Relaxed surfaces of YFeB4 (Pbam)

Miller indices refer to the conventional cell with roughly a = 5.9 Å, b = 11.4 Å, c = 3.4 Å. A slab's termination, or an adsorbate's site, needn't be the most stable one. Unless it was free, the lattice is the bulk crystal's, which may come from another functional.

A (211) slab (80 B, 20 Fe and 20 Y atoms, net moment 1.1 μB), relaxed in r2SCAN:
120
Lattice="9.026 0 0 2.5885 11.6229 0 0 0 25.2166" pbc="T T F"
B 7.96 5.749 7.806
B 7.77 7.371 7.832
B 7.09 11.522 7.836
Y 6.929 1.173 7.937
B 4.248 1.492 7.895
B 3.817 5.703 7.925
Y 10.462 6.928 7.899
B 2.753 11.603 7.928
Fe 5.991 6.275 8.037
Fe 2.438 0.421 8.059
B 3.241 8.785 8.125
B 8.765 3.09 8.162
Y 2.462 3.413 8.332
Y 6.01 9.212 8.338
B 0.502 1.553 8.423
B 4.039 7.314 8.377
B 4.792 4.49 8.544
B 3.627 10.346 8.546
B 9.088 4.68 8.56
Fe 10.539 9.916 8.56
B 8.282 10.467 8.619
B 5.045 2.826 8.745
Fe 6.983 4.092 8.67
B 8.591 8.705 8.672
B 5.254 7.097 9.846
B 1.701 1.192 9.877
B 1.194 5.22 9.921
B 5.566 5.341 9.911
B 4.595 11.03 9.888
B 9.24 11.165 9.941
Fe 3.404 5.816 10.024
B 6.23 2.654 10.135
B 9.769 8.394 10.052
Fe 11.474 11.603 10.074
Y 4.371 0.726 10.309
Y 7.918 6.51 10.279
B 10.51 6.835 10.63
B 6.98 1.068 10.693
Y 8.859 2.958 10.691
Y 3.391 8.783 10.681
Fe 7.893 9.498 10.719
Fe 4.335 3.689 10.76
B 2.139 4.109 10.847
B 10.094 9.945 10.784
B 6.512 4.27 10.862
B 5.686 10.063 10.94
B 2.453 2.425 10.966
B 6.001 8.319 10.954
B 8.143 0.734 12.041
B 2.658 6.648 12.014
B 2.992 4.945 12.078
B 11.044 10.604 12.058
B 7.588 4.758 12.228
Fe 9.824 5.367 12.225
B 6.627 10.731 12.223
Fe 8.849 11.166 12.249
B 3.624 2.248 12.327
B 7.166 7.981 12.285
Y 1.745 0.29 12.414
Y 5.295 6.112 12.396
Y 6.252 2.511 12.821
Y 9.802 8.332 12.803
B 4.381 0.642 12.932
B 7.923 6.375 12.89
Fe 1.724 3.256 12.992
B 3.959 3.865 12.989
Fe 5.287 9.08 12.967
B 7.509 9.515 12.994
B 8.555 3.678 13.138
B 8.889 1.974 13.203
B 3.404 7.888 13.176
B 3.091 9.642 13.158
B 5.547 0.304 14.263
B 9.094 6.197 14.251
B 8.45 10.182 14.276
B 5.035 4.352 14.355
B 9.409 4.514 14.369
B 4.042 10.301 14.433
Fe 7.213 4.933 14.457
Y 2.688 5.665 14.525
B 4.567 7.555 14.523
Fe 6.243 10.748 14.497
Y 10.745 11.463 14.536
B 1.037 1.788 14.586
Y 3.63 2.113 14.938
Y 7.177 7.896 14.908
B 5.317 5.969 15.081
Fe 2.662 8.642 15.143
B 1.779 0.229 15.165
Fe 8.143 2.807 15.192
B 5.981 3.282 15.306
B 1.327 3.403 15.296
B 9.846 7.43 15.34
B 4.896 9.081 15.275
B 9.541 9.215 15.328
B 6.294 1.526 15.37
Fe 4.564 4.53 16.546
B 6.502 5.797 16.472
B 5.545 11.541 16.544
B 5.854 9.778 16.598
B 2.46 3.943 16.657
B 6.755 4.133 16.673
B 10.509 9.9 16.671
Fe 3.597 10.33 16.657
B 7.508 1.309 16.84
B 2.019 7.069 16.794
Y 9.085 5.21 16.885
Y 8.126 11.033 16.879
B 2.782 5.533 17.055
B 10.895 11.46 17.092
Fe 5.557 2.348 17.179
Fe 9.109 8.201 17.158
Y 1.085 1.695 17.318
B 7.73 2.92 17.292
B 7.3 7.13 17.321
Y 4.618 7.45 17.279
B 2.357 8.643 17.289
B 3.778 1.252 17.384
B 3.587 2.874 17.411
B 7.046 8.723 17.381

A (131) slab (80 B, 20 Fe and 20 Y atoms, net moment 1.9 μB), relaxed in r2SCAN with the first 44 atoms held:
120
Lattice="6.8135 0 0 -1.67 14.4496 0 0 0 26.8547" pbc="T T F"
B 3.523 7.246 11.314
B 0.146 10.458 11.331
B 1.569 9.366 11.527
B 5.005 12.578 11.544
Y 2.36 11.94 11.608
Fe 4.449 3.679 11.723
B 6.073 5.27 11.651
Y 1.481 0.199 11.842
B 3.668 1.565 12.008
B 2.404 2.727 11.982
B 4.005 14.067 11.968
B -0.259 11.961 12.203
Fe 4.914 10.441 12.318
B 3.98 8.381 12.533
B 2.833 9.628 12.659
Fe 1.9 7.568 12.874
B 0.259 6.048 12.99
B 6.08 0.833 13.21
B 4.815 1.995 13.185
B 2.808 3.941 13.224
Y 0.189 3.36 13.351
B 0.741 12.739 13.542
Fe 2.364 14.33 13.469
B 1.809 5.431 13.648
Y 4.453 6.069 13.584
B 5.245 8.643 13.665
B -0.146 7.551 13.861
Y 0.646 10.125 13.942
B 3.29 10.763 13.878
B 4.358 3.455 13.985
Fe 2.735 1.864 14.057
Y 4.91 12.834 14.176
B 0.689 0.912 14.316
B 2.291 12.252 14.302
B 0.284 14.199 14.342
B 4.84 10.146 14.537
Fe 3.199 8.626 14.652
B 2.266 6.566 14.867
B 1.119 7.813 14.994
Fe 0.185 5.753 15.208
B 5.358 4.233 15.324
B 3.101 0.179 15.519
B 2.695 13.467 15.544
B 1.094 2.126 15.558
Fe 1.246 13.791 7.874
B 0.423 11.872 7.972
B -0.683 13.065 8.078
Fe 5.322 11.147 8.328
B 3.799 9.676 8.445
B 1.241 5.51 8.618
Y 3.622 6.998 8.614
B 2.532 4.495 8.724
B -0.6 7.515 8.775
Y 1.131 9.64 8.82
B 5.305 8.988 8.902
B 1.831 12.129 8.929
B 5.955 2.028 9.034
Fe 0.697 3.567 8.975
B 3.263 11.157 9.141
B -0.225 14.37 9.149
Y 4.062 13.799 9.21
B 0.942 7.054 9.293
Y 3.254 2.068 9.431
B 5.365 3.518 9.461
Fe 6.152 5.568 9.467
B 0.605 1.407 9.587
B 4.064 4.59 9.565
B 1.449 13.753 9.886
Fe -0.151 12.271 10.049
B -1.103 10.177 10.199
B 4.54 11.435 10.332
B 1.994 7.857 10.632
Fe 3.641 9.391 10.557
B -0.333 3.817 10.833
B 0.992 2.634 10.881
B 4.502 5.77 10.882
Fe 5.752 1.712 11.135
Y 1.912 5.211 11.106
B 4.121 0.103 11.186
Y -0.627 7.89 11.304
Y 5.271 1.545 15.66
Fe 0.646 12.513 15.813
Y 2.726 4.229 15.882
B -0.969 10.927 15.867
B 0.091 3.615 16.004
B 3.538 6.828 16.027
B 4.963 5.715 16.222
Y 5.728 8.295 16.236
B 1.572 8.948 16.232
Fe 0.989 0.021 16.408
B 2.619 1.623 16.353
Y 3.187 10.979 16.424
B 4.087 13.564 16.647
B 0.582 10.433 16.657
B -1.395 12.378 16.692
B 3.103 8.317 16.942
Fe 1.514 6.826 16.957
B 0.56 4.729 17.276
B -0.59 5.963 17.406
Fe 5.241 3.896 17.475
B 3.639 2.404 17.686
B 6.104 0.396 18.008
B 1.005 11.634 17.974
Fe -1.069 10.632 18.09
B -0.296 12.724 18.059
Y 1.825 14.173 18.108
B 5.19 1.913 18.169
Y 0.943 2.416 18.317
B 1.962 4.898 18.333
B 4.133 9.112 18.301
B 3.371 3.934 18.357
Fe 4.381 12.657 18.544
B -0.876 14.235 18.528
Y 4.031 6.419 18.612
B -0.233 7.239 18.563
B 0.819 5.999 18.72
B 5.693 8.659 18.771
B 2.54 11.713 18.801
Y 1.462 9.226 18.857
B 3.822 10.692 18.92

A (041) slab (80 B, 20 Fe and 20 Y atoms), relaxed in r2SCAN:
120
Lattice="5.8942 0 0 0 17.805 0 0 0 25.2247" pbc="T T F"
B 0.067 3.638 7.864
B 4.34 3.616 7.853
Y 5.151 6.209 7.928
B 3.596 8.242 7.931
B 2.879 12.541 7.863
B 4.501 12.519 7.852
Y 3.69 15.111 7.928
B 5.245 17.145 7.931
Fe 5.155 1.675 8.077
Fe 3.686 10.577 8.077
B 0.783 8.295 8.16
B 2.164 17.198 8.161
Y 2.204 2.185 8.347
Y 0.743 11.088 8.347
B 5.094 8.828 8.399
B 3.747 17.73 8.4
B 0.698 0.038 8.581
B 3.088 4.611 8.643
Fe 2.175 6.769 8.582
B 2.249 8.941 8.582
B 5.753 13.514 8.643
Fe 0.772 15.672 8.581
B 1.306 4.643 8.688
B 1.641 13.546 8.688
B 0.157 1.104 9.919
B 4.212 1.05 9.854
B 3.613 5.682 9.948
B 2.79 10.007 9.919
B 4.629 9.953 9.854
B 5.228 14.585 9.949
B 0.827 5.763 10.088
Fe 3.693 7.974 10.082
B 2.12 14.665 10.087
Fe 5.148 16.876 10.082
Y 5.164 3.631 10.301
Y 3.678 12.533 10.301
Fe 2.198 4.08 10.733
B 5.074 6.241 10.664
Y 0.748 8.424 10.699
Fe 0.75 12.982 10.733
B 3.768 15.144 10.664
Y 2.199 17.327 10.699
B 2.296 6.336 10.809
B 0.651 15.238 10.809
B 3.076 1.984 10.921
B 5.766 10.887 10.921
B 1.297 2.03 10.989
B 1.65 10.932 10.989
B 4.61 7.333 12.014
B 4.232 16.235 12.014
B 2.812 7.391 12.08
B 0.136 16.293 12.08
B 3.599 3.026 12.204
Fe 3.701 5.299 12.249
B 5.242 11.929 12.204
Fe 5.141 14.201 12.249
B 0.836 3.134 12.321
B 2.111 12.037 12.321
Y 5.147 0.964 12.413
Y 3.695 9.866 12.413
Y 0.747 5.778 12.811
Y 2.2 14.681 12.811
B 5.059 3.608 12.904
B 3.783 12.51 12.904
Fe 2.193 1.443 12.975
B 2.295 3.716 13.021
Fe 0.754 10.346 12.975
B 0.652 12.618 13.021
B 5.759 8.254 13.145
B 3.083 17.156 13.145
B 1.663 8.312 13.211
B 1.285 17.214 13.211
B 4.597 4.712 14.236
B 4.244 13.615 14.236
B 2.819 4.758 14.303
B 0.128 13.66 14.304
B 3.598 0.406 14.415
B 5.243 9.308 14.415
Fe 3.697 2.662 14.492
Y 3.696 7.22 14.526
Fe 5.145 11.564 14.492
Y 5.146 16.123 14.526
B 0.82 0.501 14.561
B 2.127 9.403 14.561
Y 0.731 3.111 14.923
Y 2.216 12.014 14.923
B 5.067 0.979 15.137
Fe 0.746 7.671 15.143
B 3.774 9.882 15.137
Fe 2.201 16.573 15.143
B 2.281 1.059 15.276
B 5.737 5.638 15.306
B 0.666 9.962 15.276
B 3.104 14.54 15.306
B 1.682 5.692 15.37
B 1.265 14.594 15.371
B 4.588 2.099 16.537
B 4.253 11.001 16.537
B 2.806 2.131 16.582
B 5.197 6.704 16.644
Fe 5.122 8.875 16.643
B 0.141 11.033 16.581
B 3.645 15.606 16.643
Fe 3.72 17.778 16.643
B 2.148 6.817 16.825
B 0.8 15.719 16.826
Y 3.69 4.557 16.878
Y 5.152 13.459 16.878
Fe 0.74 5.067 17.148
B 3.73 7.349 17.064
Fe 2.208 13.97 17.148
B 5.112 16.252 17.064
Y 0.743 0.533 17.296
B 0.649 7.402 17.293
Y 2.204 9.436 17.296
B 2.298 16.305 17.293
B 1.555 3.126 17.372
B 5.827 3.104 17.361
B 1.393 12.028 17.372
B 3.015 12.006 17.361

A (201) slab (80 B, 20 Fe and 20 Y atoms), relaxed in r2SCAN:
120
Lattice="9.026 0 0 0 11.4066 0 0 0 26.2558" pbc="T T F"
B 7.724 7.797 7.852
B 3.211 9.313 7.852
Y 1.435 7.382 7.99
Y 5.948 9.727 7.99
B 7.938 6.201 8.14
B 3.425 10.909 8.14
B 3.828 6.206 8.266
Fe 5.963 6.766 8.265
Fe 1.45 10.344 8.265
B 8.341 10.904 8.266
B 4.036 7.894 8.404
B 8.549 9.215 8.404
B 4.287 2.043 9.011
B 8.8 3.66 9.011
B 4.576 0.403 9.069
B 0.271 0.597 9.103
Y 6.979 1.709 9.108
Y 2.466 3.994 9.108
B 4.784 5.107 9.104
B 0.062 5.301 9.069
Fe 2.475 0.977 9.303
Fe 6.988 4.727 9.303
B 0.547 2.203 9.599
B 5.06 3.501 9.599
B 5.246 7.918 9.881
B 0.733 9.192 9.881
B 1.198 6.077 10.315
B 5.561 6.198 10.281
Fe 3.398 6.697 10.3
Fe 7.911 10.413 10.3
B 1.048 10.912 10.281
B 5.711 11.033 10.315
Y 7.91 7.401 10.426
Y 3.397 9.709 10.426
B 1.481 7.798 10.725
B 5.994 9.312 10.725
B 1.72 2.098 11.012
B 6.233 3.605 11.012
B 1.996 0.372 11.419
B 6.657 0.542 11.434
Fe 8.851 0.964 11.425
Fe 4.338 4.74 11.425
B 2.144 5.161 11.434
B 6.509 5.331 11.419
Y 4.353 1.701 11.503
Y 8.866 4.002 11.503
B 6.983 2.174 11.865
B 2.47 3.529 11.865
B 2.655 7.876 12.115
B 7.168 9.234 12.115
B 2.993 6.218 12.489
B 7.506 10.892 12.489
Fe 0.791 6.661 12.554
Y 5.295 7.425 12.58
Y 0.782 9.685 12.58
Fe 5.304 10.449 12.554
B 7.583 6.073 12.675
B 3.07 11.037 12.675
B 7.91 7.792 13.024
B 3.397 9.318 13.024
B 8.15 2.089 13.232
B 3.637 3.615 13.232
B 8.477 0.369 13.581
B 3.964 5.334 13.581
Fe 6.243 0.958 13.702
Y 1.739 1.722 13.676
Y 6.252 3.981 13.676
Fe 1.73 4.746 13.702
B 4.041 0.514 13.767
B 8.554 5.189 13.767
B 4.379 2.173 14.14
B 8.892 3.531 14.14
B 0.052 7.877 14.391
B 4.565 9.233 14.391
B 5.039 6.076 14.837
B 0.377 6.245 14.822
Fe 7.209 6.667 14.831
Y 2.681 7.404 14.753
Y 7.194 9.706 14.753
Fe 2.696 10.443 14.831
B 4.89 10.864 14.822
B 0.525 11.034 14.837
B 5.315 7.802 15.244
B 0.802 9.308 15.244
B 5.553 2.095 15.531
B 1.04 3.609 15.531
Y 8.151 1.697 15.829
Y 3.638 4.006 15.829
B 5.836 0.373 15.941
B 1.323 5.33 15.941
B 1.473 0.495 15.975
Fe 3.637 0.994 15.956
Fe 8.15 4.709 15.956
B 5.986 5.208 15.974
B 1.788 2.214 16.375
B 6.301 3.489 16.374
B 6.488 7.906 16.657
B 1.975 9.204 16.657
Fe 4.559 6.68 16.953
Fe 0.046 10.43 16.953
Y 0.056 7.412 17.148
Y 4.569 9.697 17.147
B 2.459 6.106 17.187
B 6.763 6.3 17.152
B 2.747 7.746 17.245
B 7.26 9.363 17.245
B 2.25 10.81 17.152
B 6.972 11.004 17.187
B 2.999 2.191 17.852
B 7.511 3.512 17.852
B 3.206 0.503 17.989
Fe 1.071 1.062 17.991
Fe 5.584 4.641 17.991
B 7.719 5.201 17.989
B 8.123 0.497 18.116
B 3.61 5.206 18.116
Y 5.6 1.679 18.265
Y 1.086 4.024 18.265
B 8.336 2.094 18.404
B 3.823 3.61 18.404

A (141) slab (80 B, 20 Fe and 20 Y atoms), relaxed in r2SCAN with the first 47 atoms held:
120
Lattice="6.8135 0 0 0.0445 16.4313 0 0 0 25.1422" pbc="T T F"
Fe 2.735 0.643 10.721
B 1.998 14.941 10.702
B 1.809 4.232 10.823
Y 4.453 4.872 10.85
B 0.734 16.095 10.842
B 4.358 2.228 10.875
B 6.668 6.3 11.334
B 5.245 7.409 11.295
Y 0.646 8.837 11.78
B 3.29 9.477 11.807
B 0.741 11.481 11.755
B 4.41 14.045 11.788
Fe 2.364 13.066 11.909
B 3.145 15.199 11.928
B 1.094 0.689 12.244
B 2.266 5.182 12.19
Y 5.288 0.096 12.286
B 5.358 2.808 12.311
Fe 3.199 7.252 12.27
Fe 0.185 4.329 12.412
B 4.84 8.773 12.372
B 2.291 10.891 12.439
Y 4.91 11.485 12.396
B 1.119 6.398 12.492
B 0.284 12.813 12.755
Fe 1.065 14.946 12.773
B 2.644 0.1 12.927
B 0.094 2.104 12.875
Y 2.739 2.744 12.902
B 5.833 13.966 12.894
B 3.53 5.28 13.348
B 4.953 4.172 13.387
Y 5.745 6.708 13.833
B 5.84 9.352 13.808
B 2.695 11.917 13.841
B 1.576 7.349 13.86
Fe 0.65 10.938 13.962
B 1.431 13.071 13.981
B 0.551 3.054 14.243
Fe 1.485 5.124 14.323
Y 3.618 14.399 14.339
B 6.237 14.992 14.297
B 3.643 0.68 14.363
B 3.126 6.644 14.424
Y 3.195 9.356 14.449
Fe 5.284 2.2 14.465
B 0.576 8.763 14.491
Y 4.111 13.165 7.633
B 4.267 15.756 7.756
B 0.824 1.851 7.869
B 6.349 2.878 7.899
B 6.694 13.637 7.865
Fe 5.793 0.885 7.98
Y 1.902 4.379 8.122
B 5.605 9.473 8.174
B 5.767 15.097 8.205
Y 1.58 15.755 8.2
B 4.506 4.873 8.314
B 2.107 7.098 8.323
Fe 6.531 11.54 8.333
Fe 3.659 8.588 8.381
B 4.464 10.618 8.372
B 1.31 13.045 8.381
B 3.658 0.735 8.482
B 2.359 1.824 8.702
Fe 4.437 2.822 8.732
B 3.598 6.321 8.66
Y 6.234 7.03 8.701
B 6.046 4.338 8.761
B 1.558 8.445 9.24
B 0.147 9.514 9.171
Y 2.351 10.972 9.705
B 2.449 13.61 9.67
B 6.127 16.158 9.743
B 4.938 11.604 9.752
B 4.766 0.892 9.864
Fe 4.094 15.21 9.876
B 4.007 7.307 10.112
B 2.791 2.824 10.175
B 0.283 4.947 10.222
Y 0.192 2.252 10.319
Fe 4.917 9.412 10.274
B 6.546 10.871 10.348
Fe 1.93 6.473 10.372
B 2.835 8.514 10.445
B 3.988 13.019 10.366
Y 6.597 13.651 10.42
B 6.199 4.264 14.599
B 5.435 10.691 14.826
Fe 6.149 12.795 14.823
Y 1.02 0.594 14.87
B 4.113 11.857 14.948
B 0.968 14.381 15.008
B 5.243 16.415 14.962
B 1.827 3.138 15.441
B 3.236 2.071 15.479
B 4.161 7.25 15.921
Y 3.957 4.573 15.975
B 6.6 5.261 16.031
Fe 5.762 8.763 15.961
B 1.02 9.746 16
B 6.54 10.829 16.22
Fe 6.572 2.932 16.382
B 1.268 4.474 16.352
B 5.694 6.707 16.374
Fe 3.598 0.065 16.505
B 5.678 0.93 16.505
B 4.554 2.124 16.481
Y 1.843 12.24 16.493
B 4.482 12.927 16.486
B 2.049 14.974 16.464
Y 1.481 7.199 16.561
Fe 4.408 10.695 16.731
B 3.853 8.696 16.816
B 2.555 9.716 16.858
B 5.978 12.248 16.926
B 3.574 14.356 16.857
Y 6.166 14.867 17.102
B 0.333 0.905 17.27
B 1.639 16.397 17.278

A (131) slab (80 B, 20 Fe and 20 Y atoms, net moment 1.8 μB), relaxed in r2SCAN:
120
Lattice="6.8135 0 0 -1.67 14.4496 0 0 0 26.8437" pbc="T T F"
B -0.435 12.897 7.925
Fe 5.284 11.171 7.987
B 3.74 9.691 8.088
Y 3.6 7.002 8.247
B 1.247 5.508 8.275
B 2.535 4.491 8.384
B -0.614 7.541 8.416
B 5.275 9.009 8.537
Y 1.087 9.713 8.493
B 5.982 1.999 8.645
Fe 0.704 3.549 8.64
B 3.203 11.211 8.742
B 1.834 12.258 8.825
Y 4.129 13.8 8.797
B -0.079 14.305 8.813
B 0.934 7.077 8.917
Y 3.268 2.049 9.043
B 5.38 3.49 9.13
Fe 6.148 5.57 9.115
B 0.653 1.377 9.188
B 4.074 4.578 9.212
B 1.48 13.765 9.465
Fe -0.157 12.193 9.718
B -1.119 10.173 9.849
B 4.523 11.445 9.976
Fe 3.63 9.403 10.192
B 1.989 7.867 10.259
B 1.006 2.634 10.531
B -0.326 3.825 10.498
B 4.501 5.767 10.529
B 4.153 0.126 10.8
Fe 5.786 1.727 10.771
Y 1.907 5.214 10.764
B 3.522 7.249 10.941
Y -0.631 7.881 10.955
B 0.157 10.436 10.983
B 1.568 9.356 11.16
B 5.001 12.584 11.18
B 6.055 5.264 11.331
Y 2.374 11.954 11.317
Fe 4.447 3.683 11.364
Y 1.51 0.193 11.456
B 3.684 1.584 11.61
B 2.415 2.729 11.62
B 4.027 14.069 11.588
B -0.271 11.938 11.884
Fe 4.907 10.427 11.97
B 3.976 8.379 12.183
B 2.835 9.621 12.311
Fe 1.898 7.573 12.526
B 0.247 6.04 12.671
B 4.81 1.995 12.839
B 6.094 0.838 12.862
B 2.811 3.928 12.886
Y 0.192 3.353 13.019
Fe 2.376 14.351 13.109
Y 4.442 6.069 13.237
B 0.726 12.734 13.216
B 1.806 5.434 13.325
B 5.238 8.639 13.32
B -0.139 7.555 13.523
B 3.293 10.76 13.518
B 4.373 3.46 13.628
Y 0.657 10.125 13.607
Fe 2.723 1.843 13.734
Y 4.907 12.841 13.824
B 0.675 0.907 13.982
B 2.288 12.266 13.958
B 0.289 14.199 14.005
B 4.852 10.154 14.172
Fe 3.201 8.62 14.318
B 2.264 6.573 14.533
B 1.123 7.815 14.661
Fe 0.192 5.767 14.874
B 5.37 4.256 14.959
B 3.085 0.161 15.234
B 2.685 13.465 15.224
B 1.072 2.125 15.256
Y 5.259 1.551 15.387
Y 2.725 4.24 15.526
B -0.956 10.93 15.513
Fe 0.652 12.511 15.479
B 0.098 3.609 15.664
B 3.531 6.838 15.684
B 4.942 5.758 15.86
Y 5.73 8.313 15.889
B 1.577 8.945 15.902
B 2.616 1.618 16.043
Fe 0.983 0.018 16.072
Y 3.192 10.98 16.08
B 0.598 10.427 16.315
B -1.388 12.369 16.346
B 4.093 13.56 16.312
B 3.11 8.327 16.584
Fe 1.469 6.791 16.652
B 0.576 4.749 16.867
B -0.595 6.021 16.995
Fe 5.256 4.001 17.125
B 3.619 2.429 17.378
B 1.025 11.616 17.632
B 6.116 0.367 17.656
Fe -1.049 10.624 17.729
B -0.281 12.703 17.714
Y 1.831 14.144 17.8
B 4.165 9.117 17.927
B 5.178 1.889 18.031
Y 0.97 2.394 18.046
B 3.265 3.936 18.018
B 1.896 4.983 18.102
Fe 4.395 12.645 18.204
B -0.883 14.195 18.198
B -0.176 7.184 18.306
Y 4.012 6.481 18.351
B 5.713 8.653 18.428
B 2.564 11.702 18.46
Y 1.499 9.192 18.596
B 3.852 10.686 18.569
B 1.359 6.503 18.756
B 5.534 3.296 18.918
Fe -0.185 5.023 18.857

A (120) slab (48 B, 12 Fe and 12 Y atoms, net moment 4.2 μB), relaxed in r2SCAN:
72
Lattice="3.4179 0 0 0 16.4036 0 0 0 27.4369" pbc="T T F"
Y 0 13.25 8.042
B 1.709 10.604 8.194
Y 0 0.676 8.269
B 1.709 5.939 8.329
B 1.709 2.648 8.48
B 1.709 4.317 8.544
B 1.709 9.091 9.009
Fe 0 10.52 9.007
B 1.709 15.056 9.055
B 1.709 7.315 9.209
Fe 0 5.741 9.387
B 1.709 11.842 9.407
Fe 0 3.284 9.728
B 1.709 13.532 9.928
B 1.709 1.799 9.982
B 1.709 0.007 10.198
B 1.709 4.618 10.334
B 1.709 10.361 10.323
Fe 0 14.91 10.436
B 1.709 6.335 10.751
Y 0 8.368 10.941
B 1.709 3.099 11.258
Y 0 12.045 11.459
B 1.709 13.968 11.62
B 1.709 15.656 11.756
Y 0 1.189 11.958
B 1.709 10.16 12.122
Y 0 4.913 12.3
B 1.709 6.959 12.465
B 1.709 8.628 12.877
Fe 0 14.685 12.904
B 1.709 2.934 13.085
B 1.709 13.209 13.175
B 1.709 11.39 13.43
B 1.709 16.084 13.426
Fe 0 9.949 13.568
Fe 0 7.534 13.869
B 1.709 1.4 14.011
B 1.709 6.094 14.007
B 1.709 4.274 14.262
B 1.709 14.55 14.352
Fe 0 2.799 14.533
B 1.709 8.856 14.56
B 1.709 10.525 14.972
Y 0 12.571 15.137
B 1.709 7.323 15.315
Y 0 16.295 15.479
B 1.709 1.828 15.681
B 1.709 3.516 15.817
Y 0 5.438 15.978
B 1.709 14.384 16.179
Y 0 9.115 16.496
B 1.709 11.149 16.686
Fe 0 2.574 17.001
B 1.709 7.122 17.114
B 1.709 12.865 17.103
B 1.709 1.073 17.239
B 1.709 3.952 17.509
B 1.709 15.684 17.455
Fe 0 14.2 17.709
B 1.709 5.642 18.03
Fe 0 11.742 18.05
B 1.709 10.168 18.228
B 1.709 2.427 18.382
Fe 0 6.964 18.43
B 1.709 8.393 18.428
B 1.709 13.167 18.893
B 1.709 14.836 18.957
B 1.709 11.544 19.108
Y 0 0.403 19.167
B 1.709 6.879 19.243
Y 0 4.233 19.395

A (141) slab (80 B, 20 Fe and 20 Y atoms, net moment 3.8 μB), relaxed in r2SCAN:
120
Lattice="6.8135 0 0 0.0445 16.4313 0 0 0 25.6018" pbc="T T F"
B 2.36 14.646 7.487
Y 5.924 15.247 8.047
B 5.939 1.47 8.253
B 2.535 3.992 8.346
B 1.606 15.89 8.252
B 1.243 5.013 8.374
Fe 0.695 3.027 8.461
Y 3.269 1.503 8.648
Y 3.624 6.509 8.58
B 0.511 11.6 8.606
B 0.644 0.821 8.705
Fe 1.409 13.565 8.724
B 6.216 6.995 8.8
B 3.823 9.227 8.77
Fe 5.382 10.709 8.803
B 3.157 15.236 8.792
B 6.2 12.754 8.856
B 5.378 2.901 8.954
B 5.31 8.444 9.118
Y 1.137 9.149 9.129
B 4.072 3.971 9.184
Fe 6.153 4.962 9.22
B 0.948 6.467 9.24
B 3.266 10.572 9.686
B 1.828 11.636 9.669
Y 4.048 13.095 10.113
B 4.183 15.762 10.092
B 1.001 1.881 10.22
B 6.648 13.719 10.226
Fe 5.784 0.921 10.308
B 6.485 3.047 10.351
B 5.726 9.431 10.549
B 4.505 4.965 10.648
B 2.004 7.076 10.666
Fe 6.62 11.516 10.708
Y 1.908 4.388 10.807
Fe 3.657 8.6 10.822
B 1.421 12.996 10.808
B 5.716 15.138 10.825
Y 1.531 15.731 10.817
B 4.552 10.639 10.873
B 3.683 0.671 11.124
Fe 4.442 2.784 11.181
B 2.414 1.801 11.29
B 3.536 6.378 11.261
B 6.053 4.359 11.367
Y 6.186 7.004 11.369
B 1.598 8.444 11.735
B 0.178 9.547 11.694
Y 2.37 10.963 12.21
B 5.006 11.616 12.219
B 2.438 13.598 12.206
B 6.135 16.18 12.242
Fe 4.079 15.216 12.344
B 4.807 0.908 12.385
B 2.817 2.807 12.731
B 3.977 7.313 12.657
Fe 4.93 9.361 12.733
Y 0.204 2.226 12.762
B 0.251 4.94 12.809
B 6.562 10.897 12.793
Y 6.61 13.611 12.84
Fe 1.883 6.476 12.869
B 2.836 8.524 12.945
B 3.996 13.03 12.871
B 2.006 14.929 13.217
Fe 2.735 0.621 13.258
B 4.376 2.239 13.395
B 1.807 4.221 13.383
Y 4.443 4.874 13.392
B 0.723 16.088 13.36
B 6.636 6.29 13.908
B 5.215 7.393 13.867
Y 0.627 8.833 14.233
B 0.76 11.478 14.235
B 3.277 9.459 14.34
B 4.399 14.036 14.312
Fe 2.371 13.053 14.421
B 3.131 15.166 14.478
B 2.261 5.198 14.729
Y 5.282 0.106 14.785
B 1.098 0.699 14.777
B 5.393 2.84 14.794
Fe 3.156 7.237 14.78
Y 4.905 11.449 14.795
Fe 0.193 4.321 14.894
B 4.81 8.761 14.936
B 2.309 10.872 14.954
B 1.087 6.406 15.053
B 0.328 12.79 15.251
Fe 1.03 14.916 15.293
B 0.166 2.118 15.376
B 5.812 13.956 15.381
B 2.63 0.075 15.51
Y 2.765 2.742 15.489
B 4.985 4.201 15.933
B 3.547 5.265 15.916
B 5.865 9.37 16.362
Fe 0.661 10.875 16.382
B 2.741 11.866 16.418
Y 5.676 6.688 16.473
B 1.503 7.393 16.484
B 1.435 12.936 16.648
B 0.614 3.083 16.746
B 3.656 0.601 16.81
Fe 1.431 5.128 16.799
B 2.991 6.61 16.832
B 0.598 8.842 16.802
Fe 5.404 2.272 16.878
B 6.17 15.016 16.897
B 6.302 4.237 16.996
Y 3.19 9.328 17.022
Y 3.545 14.334 16.954
Fe 6.119 12.81 17.141
B 5.571 10.824 17.227
B 4.279 11.845 17.256
B 0.874 14.367 17.349
B 5.252 16.378 17.35
Y 0.89 0.59 17.555
B 4.453 1.191 18.115

A (110) slab (32 B, 8 Fe and 8 Y atoms, net moment 3.3 μB), relaxed in r2SCAN:
48
Lattice="3.4179 0 0 0 12.8395 0 0 0 25.5285" pbc="T T F"
Y 0 7.247 7.648
B 1.709 5.246 7.82
B 1.709 3.625 8.117
B 1.709 9.096 8.547
Y 0 1.553 8.896
Fe 0 4.609 9.049
B 1.709 10.667 9.091
B 1.709 12.326 9.187
B 1.709 6.096 9.337
B 1.709 7.812 9.677
B 1.709 3.269 9.775
Fe 0 9.293 9.893
Fe 0 11.688 10.317
B 1.709 4.819 10.511
B 1.709 0.317 10.683
B 1.709 10.333 10.913
B 1.709 2.065 10.99
Fe 0 3.543 11.242
Y 0 6.593 11.328
B 1.709 8.625 11.29
B 1.709 11.795 11.864
B 1.709 4.697 12.217
Y 0 0.848 12.649
B 1.709 2.951 12.563
Y 0 9.975 12.879
B 1.709 7.873 12.966
B 1.709 6.127 13.311
B 1.709 11.868 13.665
B 1.709 2.199 14.239
Y 0 4.23 14.2
Fe 0 7.281 14.286
B 1.709 8.759 14.538
B 1.709 0.49 14.615
B 1.709 10.507 14.845
B 1.709 6.004 15.018
Fe 0 11.975 15.212
Fe 0 1.531 15.635
B 1.709 7.555 15.754
B 1.709 3.012 15.852
B 1.709 4.728 16.192
B 1.709 11.337 16.342
B 1.709 0.157 16.438
Fe 0 6.214 16.48
Y 0 9.271 16.632
B 1.709 1.728 16.981
B 1.709 7.199 17.412
B 1.709 5.577 17.708
Y 0 3.577 17.88
